Relaxed structures from a DFT study of the Σ51 (551)[1-10] symmetric tilt grain boundary in rock-salt HfN

They can include metastable forms and reference structures, such as a clean host or a free molecule. Learned potentials proposed many of the starting structures, and made any amorphous part.

One form of the boundary (38 Hf and 38 N atoms), relaxed in r2SCAN:
76
Lattice="3.1999 0 0 1.5999 11.4259 0 0 0 24.988" pbc="T T T"
N 4 10.343 0.157
Hf 4 8.136 0.528
N 4 5.85 0.746
Hf 0.8 3.566 0.97
N 0.8 1.35 1.335
Hf 2.4 10.562 1.776
N 2.4 8.366 2.146
Hf 2.4 6.135 2.308
N 2.4 3.786 2.496
Hf 2.4 1.487 3.006
N 4 10.81 3.511
Hf 4 8.638 3.774
N 4 6.303 3.86
Hf 0.8 3.959 4.019
N 0.8 1.795 4.341
N 2.4 4.244 5.443
Hf 2.4 6.475 5.415
N 2.4 8.851 5.39
Hf 2.4 11.262 5.401
Hf 0.8 4.149 6.889
N 4 6.398 6.996
Hf 4 8.759 7.017
N 4 10.992 7.146
Hf 2.4 1.667 7.92
N 2.4 3.993 8.396
Hf 2.4 6.279 8.552
N 2.4 8.516 8.672
Hf 2.4 10.762 8.902
N 0.8 1.533 9.517
Hf 0.8 3.737 9.863
N 4 6.031 10.112
Hf 4 8.331 10.309
N 4 10.511 10.626
Hf 2.4 1.267 11.049
N 2.4 3.531 11.444
Hf 2.4 5.816 11.682
N 2.4 8.071 11.881
Hf 2.4 10.297 12.255
N 0.8 1.083 12.651
Hf 0.8 3.29 13.022
N 0.8 5.576 13.24
Hf 4 7.86 13.464
N 4 10.076 13.829
Hf 2.4 0.864 14.27
N 2.4 3.06 14.64
Hf 2.4 5.291 14.802
N 2.4 7.64 14.99
Hf 2.4 9.939 15.5
N 0.8 0.616 16.005
Hf 0.8 2.788 16.268
N 0.8 5.123 16.354
Hf 4 7.467 16.513
N 4 9.631 16.835
Hf 2.4 0.164 17.895
N 2.4 2.575 17.884
Hf 2.4 4.951 17.909
N 2.4 7.182 17.937
Hf 4 7.277 19.383
Hf 0.8 2.667 19.511
N 0.8 5.028 19.49
N 0.8 0.434 19.64
Hf 2.4 9.759 20.414
N 2.4 7.433 20.89
Hf 2.4 5.147 21.046
N 2.4 2.91 21.166
Hf 2.4 0.663 21.396
N 4 9.893 22.011
Hf 4 7.689 22.357
N 0.8 5.395 22.606
Hf 0.8 3.095 22.803
N 0.8 0.915 23.12
Hf 2.4 10.159 23.543
N 2.4 7.895 23.938
Hf 2.4 5.61 24.176
N 2.4 3.355 24.375
Hf 2.4 1.129 24.749

One form of the boundary (38 Hf and 38 N atoms), relaxed in r2SCAN:
76
Lattice="3.1999 0 0 1.5999 11.4259 0 0 0 25.3073" pbc="T T T"
N 4 10.298 0.102
Hf 4 8.069 0.49
N 4 5.814 0.749
Hf 0.8 3.545 0.973
N 0.8 1.31 1.337
Hf 2.4 10.503 1.688
N 2.4 8.336 2.132
Hf 2.4 6.12 2.319
N 2.4 3.752 2.52
Hf 2.4 1.412 2.998
N 4 10.728 3.161
Hf 4 8.693 3.812
N 4 6.328 3.891
Hf 0.8 3.972 4.059
N 0.8 1.778 4.347
N 2.4 8.797 5.437
N 2.4 4.233 5.484
Hf 2.4 6.454 5.469
Hf 0.8 0.411 5.942
Hf 0.8 4.176 6.95
N 4 6.457 7.059
Hf 4 8.802 7.062
N 4 10.974 7.473
Hf 2.4 1.778 8.141
N 2.4 4.043 8.489
Hf 2.4 6.303 8.629
N 2.4 8.565 8.784
Hf 2.4 10.808 9.075
N 0.8 1.579 9.693
Hf 0.8 3.811 9.985
N 4 6.085 10.221
Hf 4 8.344 10.448
N 4 10.537 10.756
Hf 2.4 1.32 11.195
N 2.4 3.586 11.565
Hf 2.4 5.859 11.822
N 2.4 8.102 12.031
Hf 2.4 10.316 12.391
N 0.8 1.128 12.756
Hf 0.8 3.357 13.143
N 0.8 5.612 13.402
Hf 4 7.881 13.627
N 4 10.115 13.991
Hf 2.4 0.923 14.342
N 2.4 3.089 14.786
Hf 2.4 5.306 14.973
N 2.4 7.674 15.174
Hf 2.4 10.013 15.651
N 0.8 0.698 15.815
Hf 0.8 2.733 16.466
N 0.8 5.098 16.545
Hf 4 7.454 16.713
N 4 9.648 17.001
N 2.4 2.629 18.091
Hf 2.4 4.972 18.122
N 2.4 7.192 18.138
Hf 4 11.015 18.596
Hf 4 7.249 19.604
Hf 0.8 2.624 19.716
N 0.8 4.969 19.713
N 0.8 0.452 20.127
Hf 2.4 9.648 20.795
N 2.4 7.383 21.143
Hf 2.4 5.123 21.282
N 2.4 2.861 21.438
Hf 2.4 0.618 21.729
N 4 9.847 22.347
Hf 4 7.615 22.639
N 0.8 5.341 22.875
Hf 0.8 3.081 23.102
N 0.8 0.889 23.41
Hf 2.4 10.106 23.848
N 2.4 7.84 24.219
Hf 2.4 5.567 24.476
N 2.4 3.324 24.685
Hf 2.4 1.11 25.045

One form of the boundary (38 Hf and 38 N atoms), relaxed in r2SCAN:
76
Lattice="3.1999 0 0 1.5999 11.4259 0 0 0 24.8738" pbc="T T T"
N 2.4 10.538 0.272
Hf 2.4 8.328 0.598
N 2.4 6.05 0.727
Hf 2.4 3.766 0.982
N 2.4 1.557 1.458
Hf 4 10.768 1.903
N 4 8.565 2.206
Hf 4 6.332 2.309
N 0.8 3.993 2.475
Hf 0.8 1.698 3.095
N 2.4 11.016 3.671
Hf 2.4 8.786 3.829
Hf 2.4 4.219 3.938
N 2.4 6.472 3.885
N 2.4 2.092 4.507
N 0.8 4.333 5.431
Hf 4 6.475 5.446
Hf 2.4 0.135 5.54
N 4 8.815 5.455
Hf 2.4 3.453 6.622
N 2.4 6.387 6.964
Hf 2.4 8.725 7.066
N 2.4 10.865 7.304
Hf 0.8 1.441 8.063
N 0.8 3.783 8.237
Hf 4 6.072 8.458
N 4 8.324 8.672
Hf 4 10.557 9.039
N 2.4 1.318 9.619
Hf 2.4 3.536 9.769
N 2.4 5.819 10.021
Hf 2.4 8.127 10.294
N 2.4 10.317 10.702
Hf 0.8 1.096 11.119
N 0.8 3.346 11.405
Hf 0.8 5.598 11.597
N 4 7.864 11.853
Hf 4 10.097 12.315
N 2.4 0.887 12.709
Hf 2.4 3.097 13.035
N 2.4 5.376 13.164
Hf 2.4 7.66 13.419
N 2.4 9.869 13.895
Hf 0.8 0.658 14.34
N 0.8 2.861 14.642
Hf 0.8 5.094 14.746
N 4 7.433 14.912
Hf 4 9.727 15.532
N 2.4 0.41 16.108
Hf 2.4 2.64 16.265
N 2.4 4.954 16.322
Hf 2.4 7.207 16.375
N 2.4 9.334 16.944
N 0.8 2.611 17.892
Hf 0.8 4.951 17.883
N 4 7.093 17.867
Hf 2.4 11.291 17.977
Hf 2.4 7.973 19.059
N 2.4 5.039 19.401
Hf 2.4 2.701 19.503
N 2.4 0.561 19.741
Hf 4 9.985 20.5
N 4 7.643 20.674
Hf 0.8 5.354 20.895
N 0.8 3.102 21.109
Hf 0.8 0.868 21.476
N 2.4 10.108 22.056
Hf 2.4 7.89 22.206
N 2.4 5.607 22.458
Hf 2.4 3.299 22.731
N 2.4 1.109 23.139
Hf 4 10.33 23.556
N 4 8.08 23.842
Hf 4 5.827 24.034
N 0.8 3.562 24.29
Hf 0.8 1.329 24.752

One form of the boundary (72 Hf and 72 N atoms), relaxed in r2SCAN:
144
Lattice="6.3998 0 0 1.5999 11.4259 0 0 0 23.8898" pbc="T T T"
N 4.01 10.209 0.095
N 7.188 10.211 0.084
Hf 3.993 8.03 0.435
Hf 7.208 8.032 0.432
N 0.8 5.713 0.747
N 4 5.713 0.747
Hf 0.792 3.394 1.062
Hf 4.007 3.396 1.059
N 0.812 1.215 1.411
N 3.99 1.217 1.399
Hf 2.389 10.467 1.731
Hf 5.611 10.46 1.726
N 2.405 8.199 2.003
N 5.596 8.188 2.003
Hf 2.4 5.914 2.283
Hf 5.6 5.922 2.285
N 2.402 3.686 2.618
N 5.599 3.678 2.603
Hf 5.6 1.449 3.037
Hf 2.402 1.451 3.104
N 4.001 10.676 3.386
N 7.202 10.691 3.407
Hf 3.996 8.466 3.574
Hf 7.204 8.468 3.567
N 3.99 6.148 3.775
N 7.213 6.141 3.775
Hf 0.783 3.814 4.221
Hf 4.022 3.811 4.224
N 0.799 1.697 4.778
N 4.005 1.693 4.792
N 2.401 8.636 5.15
N 5.601 8.623 5.138
Hf 2.416 10.966 5.078
Hf 5.589 10.96 5.075
Hf 2.402 6.299 5.281
Hf 5.603 6.377 5.274
N 2.398 4.159 5.466
Hf 5.591 1.886 6.72
Hf 2.406 2.479 6.72
N 4.01 6.482 6.72
N 7.195 6.525 6.72
Hf 4.002 8.706 6.72
Hf 7.2 8.753 6.72
N 3.993 11.027 6.72
N 7.209 11.065 6.72
N 2.398 4.159 7.973
Hf 2.402 6.299 8.158
Hf 5.603 6.377 8.165
N 2.401 8.636 8.289
N 5.601 8.623 8.301
Hf 2.416 10.966 8.361
Hf 5.589 10.96 8.364
N 4.005 1.693 8.647
N 0.799 1.697 8.661
Hf 0.783 3.814 9.218
Hf 4.022 3.811 9.215
N 3.99 6.148 9.664
N 7.213 6.141 9.664
Hf 3.996 8.466 9.865
Hf 7.204 8.468 9.872
N 7.202 10.691 10.032
N 4.001 10.676 10.053
Hf 2.402 1.451 10.335
Hf 5.6 1.449 10.402
N 2.402 3.686 10.821
N 5.599 3.678 10.836
Hf 2.4 5.914 11.156
Hf 5.6 5.922 11.154
N 2.405 8.199 11.436
N 5.596 8.188 11.436
Hf 2.389 10.467 11.708
Hf 5.611 10.46 11.713
N 0.812 1.215 12.028
N 3.99 1.217 12.04
Hf 0.792 3.394 12.377
Hf 4.007 3.396 12.38
N 0.8 5.713 12.692
N 4 5.713 12.692
Hf 3.993 8.03 13.004
Hf 7.208 8.032 13.007
N 4.01 10.209 13.344
N 7.188 10.211 13.355
Hf 2.389 0.966 13.671
Hf 5.611 0.959 13.676
N 2.404 3.238 13.948
N 5.595 3.227 13.948
Hf 2.4 5.504 14.23
Hf 5.599 5.512 14.227
N 2.401 7.748 14.548
N 5.598 7.74 14.562
Hf 2.399 9.976 14.982
Hf 5.598 9.975 15.049
N 3.999 0.75 15.331
N 0.798 0.735 15.352
Hf 0.795 2.958 15.512
Hf 4.004 2.96 15.519
N 0.787 5.285 15.72
N 4.01 5.278 15.72
Hf 3.978 7.615 16.169
Hf 7.216 7.612 16.165
N 3.995 9.733 16.737
N 7.201 9.729 16.723
Hf 2.411 0.466 17.02
Hf 5.584 0.46 17.023
N 2.398 2.803 17.083
N 5.599 2.789 17.094
Hf 2.397 5.049 17.218
Hf 5.598 5.127 17.226
N 5.601 7.267 17.411
N 0.791 0.361 18.664
N 4.007 0.399 18.664
Hf 0.799 2.673 18.664
Hf 3.998 2.72 18.664
N 0.805 4.901 18.664
N 3.99 4.944 18.664
Hf 5.594 8.947 18.664
Hf 2.408 9.54 18.664
N 5.601 7.267 19.918
Hf 2.397 5.049 20.11
Hf 5.598 5.127 20.103
N 2.398 2.803 20.246
N 5.599 2.789 20.234
Hf 2.411 0.466 20.309
Hf 5.584 0.46 20.306
N 3.995 9.733 20.592
N 7.201 9.729 20.606
Hf 3.978 7.615 21.16
Hf 7.216 7.612 21.163
N 0.787 5.285 21.609
N 4.01 5.278 21.609
Hf 0.795 2.958 21.817
Hf 4.004 2.96 21.81
N 0.798 0.735 21.977
N 3.999 0.75 21.998
Hf 2.399 9.976 22.347
Hf 5.598 9.975 22.28
N 2.401 7.748 22.781
N 5.598 7.74 22.766
Hf 2.4 5.504 23.099
Hf 5.599 5.512 23.101
N 2.404 3.238 23.381
N 5.595 3.227 23.381
Hf 2.389 0.966 23.658
Hf 5.611 0.959 23.653

The cleaved cell (38 Hf and 38 N atoms, net moment 0.6 μB), relaxed in r2SCAN:
76
Lattice="3.1999 0 0 1.5999 11.4259 0 0 0 38.3073" pbc="T T F"
Hf 0.803 4.271 6.625
N 4.003 6.265 6.919
N 4.003 11.203 7.617
Hf 2.403 1.786 7.753
N 2.403 4.168 8.15
Hf 2.403 6.496 8.181
Hf 2.403 10.626 8.745
N 2.403 8.518 8.912
N 0.803 1.628 9.355
Hf 0.803 3.903 9.647
N 4.003 6.116 9.983
Hf 4.003 8.313 10.331
N 4.003 10.563 10.558
Hf 2.403 1.366 10.9
N 2.403 3.622 11.243
Hf 2.403 5.853 11.632
N 2.403 8.108 11.896
Hf 2.403 10.349 12.196
N 0.803 1.152 12.465
Hf 0.803 3.388 12.865
N 0.803 5.626 13.196
Hf 4.003 7.886 13.462
N 4.003 10.14 13.785
Hf 2.403 0.964 14.065
N 2.403 3.117 14.532
Hf 2.403 5.313 14.748
N 2.403 7.698 15.001
Hf 2.403 10.06 15.439
N 0.803 0.738 15.537
Hf 0.803 2.74 16.238
N 0.803 5.1 16.328
Hf 4.003 7.488 16.531
N 4.003 9.687 16.788
N 2.403 2.633 17.865
Hf 2.403 4.98 17.912
N 2.403 7.208 17.945
Hf 4.003 11.002 18.417
Hf 4.003 7.206 19.413
Hf 0.803 2.626 19.502
N 0.803 4.94 19.504
N 0.803 0.449 19.94
Hf 2.403 9.636 20.596
N 2.403 7.376 20.945
Hf 2.403 5.111 21.08
N 2.403 2.852 21.248
Hf 2.403 0.615 21.533
N 4.003 9.84 22.147
Hf 4.003 7.602 22.449
N 0.803 5.326 22.677
Hf 0.803 3.079 22.907
N 0.803 0.884 23.218
Hf 2.403 10.099 23.65
N 2.403 7.832 24.012
Hf 2.403 5.551 24.285
N 2.403 3.334 24.503
Hf 2.403 1.132 24.852
N 4.003 10.299 25.22
Hf 4.003 8.037 25.551
N 4.003 5.797 25.887
Hf 0.803 3.546 26.113
N 0.803 1.324 26.434
Hf 2.403 10.536 26.785
N 2.403 8.266 27.136
Hf 2.403 5.99 27.468
N 2.403 3.801 27.785
Hf 2.403 1.59 28.012
N 4.003 10.778 28.358
Hf 4.003 8.555 28.744
N 4.003 6.27 29.004
N 0.803 1.746 29.47
Hf 0.803 3.874 29.633
Hf 2.403 11.093 29.941
N 2.403 8.785 30.237
Hf 2.403 6.481 30.626
N 2.403 4.453 30.752
Hf 4.003 9.011 31.682

The cleaved cell (38 Hf and 38 N atoms), relaxed in r2SCAN with forces of up to 0.11 eV/Å left:
76
Lattice="3.1999 0 0 1.5999 11.4259 0 0 0 38.3073" pbc="T T F"
Hf 0.803 4.267 6.596
N 4.003 6.237 6.918
Hf 2.403 1.728 7.772
N 2.403 4.099 8.106
Hf 2.403 6.508 8.184
N 2.403 8.552 8.854
Hf 2.403 10.689 8.984
N 0.803 1.625 9.333
Hf 0.803 3.854 9.603
N 4.003 6.097 9.938
Hf 4.003 8.318 10.293
N 4.003 10.556 10.571
Hf 2.403 1.369 10.853
N 2.403 3.621 11.229
Hf 2.403 5.857 11.588
N 2.403 8.101 11.866
Hf 2.403 10.347 12.16
N 0.803 1.158 12.46
Hf 0.803 3.387 12.856
N 0.803 5.624 13.151
Hf 4.003 7.875 13.429
N 4.003 10.131 13.767
Hf 2.403 0.961 14.067
N 2.403 3.108 14.506
Hf 2.403 5.308 14.708
N 2.403 7.692 14.961
Hf 2.403 10.047 15.43
N 0.803 0.727 15.527
Hf 0.803 2.749 16.194
N 0.803 5.107 16.301
Hf 4.003 7.468 16.488
N 4.003 9.671 16.767
N 2.403 2.639 17.841
Hf 2.403 4.979 17.886
N 2.403 7.197 17.908
Hf 4.003 11.005 18.386
Hf 4.003 7.247 19.377
Hf 0.803 2.632 19.478
N 0.803 4.965 19.471
N 0.803 0.452 19.904
Hf 2.403 9.649 20.575
N 2.403 7.387 20.912
Hf 2.403 5.126 21.041
N 2.403 2.863 21.208
Hf 2.403 0.624 21.496
N 4.003 9.856 22.124
Hf 4.003 7.615 22.413
N 0.803 5.341 22.647
Hf 0.803 3.091 22.872
N 0.803 0.898 23.183
Hf 2.403 10.117 23.634
N 2.403 7.839 23.982
Hf 2.403 5.56 24.253
N 2.403 3.338 24.468
Hf 2.403 1.131 24.829
N 4.003 10.304 25.192
Hf 4.003 8.058 25.534
N 4.003 5.808 25.845
Hf 0.803 3.565 26.072
N 0.803 1.34 26.402
Hf 2.403 10.548 26.74
N 2.403 8.295 27.121
Hf 2.403 6.013 27.424
N 2.403 3.803 27.736
Hf 2.403 1.569 27.976
N 4.003 10.798 28.364
Hf 4.003 8.565 28.702
N 4.003 6.281 28.969
N 0.803 1.771 29.4
Hf 0.803 3.875 29.571
N 2.403 8.841 30.199
Hf 2.403 11.182 30.152
Hf 2.403 6.453 30.584
N 2.403 4.441 30.702
N 4.003 10.945 31.415
Hf 4.003 8.95 31.711
